Relaxed point defects in Li3PaS4 (P2/c)

Each is one defect in a periodic cell, named by the atoms that it adds and removes. Nearby atoms may have rearranged, and its site needn't be the most stable one. Unless it was free, the lattice is the bulk crystal's, which may come from another functional.

One interstitial H atom (HLi18Pa6S24, charge +1), loosely relaxed in r2SCAN:
49
Lattice="-6.4967 7.6234 -0.0119 2.2986 7.6234 -6.2664 -4.1981 -7.6234 -6.2784" pbc="T T T"
Pa -5.699 2.715 -10.997
Li -2.56 0.668 -10.861
Li -5.732 6.552 -10.761
S -4.607 0.966 -9.466
S -4.646 8.598 -9.456
S -7.826 2.945 -9.409
S -1.34 2.968 -9.416
S -4.716 4.671 -9.384
S -7.94 6.661 -9.352
Li -6.683 0.912 -8.107
Li -3.62 -4.788 -7.997
Li -3.616 -0.73 -7.829
Li -3.601 2.737 -7.822
Pa -6.861 4.925 -7.824
Pa -0.397 4.97 -7.812
Li -3.614 6.88 -7.811
Li -6.883 8.514 -7.815
Li -3.612 10.373 -7.798
S -5.844 -4.631 -6.277
S -2.517 -2.985 -6.251
S -5.87 -0.871 -6.323
H -7.925 0.258 -6.295
S -9.148 0.917 -6.271
S -2.533 4.685 -6.272
S -5.789 6.676 -6.319
S 0.717 6.697 -6.315
S -5.892 10.613 -6.269
S -2.507 12.316 -6.256
S -2.62 0.963 -6.215
S -5.886 2.955 -6.24
S -2.602 8.602 -6.219
Li -4.78 -2.7 -4.687
Li -1.531 -0.841 -4.696
Li -4.761 0.788 -4.694
Pa -1.536 2.712 -4.702
Li -4.736 4.929 -4.713
Li -1.532 6.753 -4.71
Li -4.776 8.403 -4.719
Li -4.781 12.52 -4.712
Pa -7.969 2.777 -4.635
S -0.435 0.984 -3.185
S -3.771 -0.931 -3.082
S -3.671 2.983 -3.134
S -7.015 4.717 -3.108
S -0.537 4.703 -3.131
S -3.764 6.696 -3.091
Li -5.998 6.79 -1.693
Li -2.668 0.913 -1.576
Pa -2.678 4.953 -1.576

One interstitial H atom (HLi18Pa6S24, charge -1), loosely relaxed in r2SCAN:
49
Lattice="-6.4967 7.6234 -0.0119 2.2986 7.6234 -6.2664 -4.1981 -7.6234 -6.2784" pbc="T T T"
Li -2.404 0.744 -10.931
Pa -5.73 2.716 -10.938
Li -5.758 6.819 -10.913
S -4.604 0.923 -9.494
S -4.616 8.669 -9.496
S -7.873 2.946 -9.405
S -1.315 2.998 -9.436
S -4.745 4.656 -9.362
S -7.921 6.643 -9.305
Li -3.632 2.695 -7.864
Li -3.646 6.946 -7.902
Li -6.812 8.509 -7.923
Li -3.631 -4.912 -7.84
Li -3.579 -0.811 -7.836
Li -6.876 0.864 -7.823
Pa -0.374 4.942 -7.845
Li -3.636 10.363 -7.827
Pa -6.878 4.888 -7.691
S -2.758 -2.984 -6.423
S -5.78 2.686 -6.419
S -5.924 -4.684 -6.281
S -5.801 -0.977 -6.318
S -2.519 4.657 -6.284
S -5.711 6.728 -6.329
S 0.711 6.676 -6.301
S -5.877 10.595 -6.268
S -2.522 12.3 -6.257
S -2.575 0.929 -6.223
S -9.105 0.999 -6.204
S -2.607 8.599 -6.207
H -7.021 4.539 -5.633
Li -4.824 0.792 -4.763
Pa -7.934 2.844 -4.809
Li -4.77 -2.753 -4.713
Li -1.507 -0.863 -4.682
Pa -1.529 2.694 -4.715
Li -4.781 4.931 -4.701
Li -1.513 6.756 -4.718
Li -4.751 8.405 -4.686
Li -4.744 12.529 -4.66
S -0.437 0.965 -3.175
S -3.675 2.974 -3.155
S -0.568 4.678 -3.164
S -3.765 -0.922 -3.092
S -6.993 4.744 -3.07
S -3.762 6.686 -3.07
Pa -2.686 4.924 -1.555
Li -2.695 0.894 -1.54
Li -5.92 6.907 -1.535

One interstitial H atom (HLi18Pa6S24, atomic moments summing to 0.9 μB), loosely relaxed in r2SCAN:
49
Lattice="-6.4967 7.6234 -0.0119 2.2986 7.6234 -6.2664 -4.1981 -7.6234 -6.2784" pbc="T T T"
Li -2.498 0.721 -10.992
Li -5.727 6.708 -10.998
Pa -5.724 2.673 -10.947
S -7.942 2.848 -9.468
S -4.656 8.58 -9.482
S -4.627 0.896 -9.438
S -1.383 2.93 -9.429
S -4.69 4.661 -9.416
S -7.963 6.657 -9.401
Li -6.86 8.642 -8.095
Pa -6.905 4.802 -7.969
Li -3.558 6.94 -7.961
Li -3.614 -0.819 -7.858
Li -6.866 0.828 -7.86
Li -3.646 2.693 -7.864
Li -3.639 -4.94 -7.843
Pa -0.408 4.893 -7.823
Li -3.618 10.323 -7.814
S -5.875 -4.704 -6.288
S -2.516 -2.977 -6.286
S -5.785 -0.985 -6.333
S -5.865 2.921 -6.267
S -2.553 4.611 -6.266
S 0.692 6.62 -6.318
S -5.698 6.675 -6.29
H -6.921 7.298 -6.254
S -5.904 10.53 -6.3
S -2.527 12.265 -6.296
S -9.11 0.926 -6.247
S -2.545 0.852 -6.219
S -2.606 8.536 -6.227
Pa -8.038 2.684 -4.753
Li -4.822 -2.775 -4.727
Li -4.797 0.726 -4.732
Pa -1.525 2.638 -4.693
Li -1.539 6.721 -4.689
Li -4.779 12.479 -4.739
Li -4.785 4.758 -4.566
Li -4.673 8.448 -4.595
Li -1.736 -0.936 -4.46
S -0.457 0.896 -3.182
S -3.79 -0.983 -3.081
S -3.672 2.9 -3.135
S -0.541 4.62 -3.14
S -7.069 4.662 -3.15
S -3.767 6.61 -3.082
Pa -2.671 4.889 -1.557
Li -5.922 6.814 -1.562
Li -2.693 0.861 -1.527

One S vacancy (Li24Pa8S31, net moment 2 μB), relaxed in r2SCAN+rVV10:
63
Lattice="-4.1679 7.5731 -6.2456 -4.1679 -7.5731 -6.2456 -21.2496 0 -12.5054" pbc="T T T"
S -25.847 0.894 -21.897
Li -24.861 -0.79 -20.277
Li -24.791 2.664 -20.286
S -23.796 -3.02 -18.78
S -20.582 -0.963 -18.759
S -23.821 0.923 -18.708
S -23.755 4.673 -18.721
Li -19.437 -2.659 -17.207
Li -22.75 -0.86 -17.186
Li -19.528 0.79 -17.205
Pa -22.765 2.675 -17.18
Pa -22.708 -4.792 -17.04
Li -22.642 6.452 -16.989
S -15.171 0.943 -15.699
S -18.463 -4.602 -15.62
S -21.701 -2.872 -15.62
S -21.634 0.975 -15.63
S -18.427 2.88 -15.626
S -21.755 4.643 -15.625
S -18.552 -0.859 -15.523
Li -20.781 -0.975 -14.292
Li -17.142 0.872 -14.256
Li -20.851 2.91 -14.204
Li -17.447 -6.685 -14.083
Pa -17.462 -2.653 -14.059
Li -14.199 -0.77 -14.07
Li -14.201 2.7 -14.055
Pa -17.456 4.866 -14.058
S -9.801 -0.915 -12.588
S -16.461 -4.625 -12.497
S -13.14 -2.893 -12.484
S -16.459 -0.874 -12.506
S -13.231 0.924 -12.469
S -16.507 2.842 -12.544
S -13.201 4.699 -12.5
Pa -12.131 -4.89 -10.959
Pa -12.135 2.712 -10.974
Li -12.084 6.681 -10.979
Li -15.371 -2.689 -10.949
Li -8.89 -2.671 -10.933
Li -12.227 -0.861 -10.885
Li -15.35 0.79 -10.931
Li -9.195 0.708 -10.737
S -7.822 -4.676 -9.379
S -11.154 -2.917 -9.384
S -7.837 -0.912 -9.401
S -11.143 0.933 -9.36
S -7.856 2.909 -9.35
S -11.154 4.704 -9.358
S -14.384 -0.966 -9.326
Li -6.814 -6.662 -7.777
Pa -6.853 -2.697 -7.761
Li -10.054 -0.789 -7.811
Li -6.83 0.866 -7.813
Li -10.055 2.695 -7.838
Pa -6.838 4.913 -7.81
S -5.734 -0.931 -6.265
S -5.825 2.935 -6.26
S -5.751 -4.713 -6.234
S -9.056 0.94 -6.218
Li -4.758 -2.71 -4.68
Li -4.714 0.773 -4.705
S -3.711 -0.924 -3.106
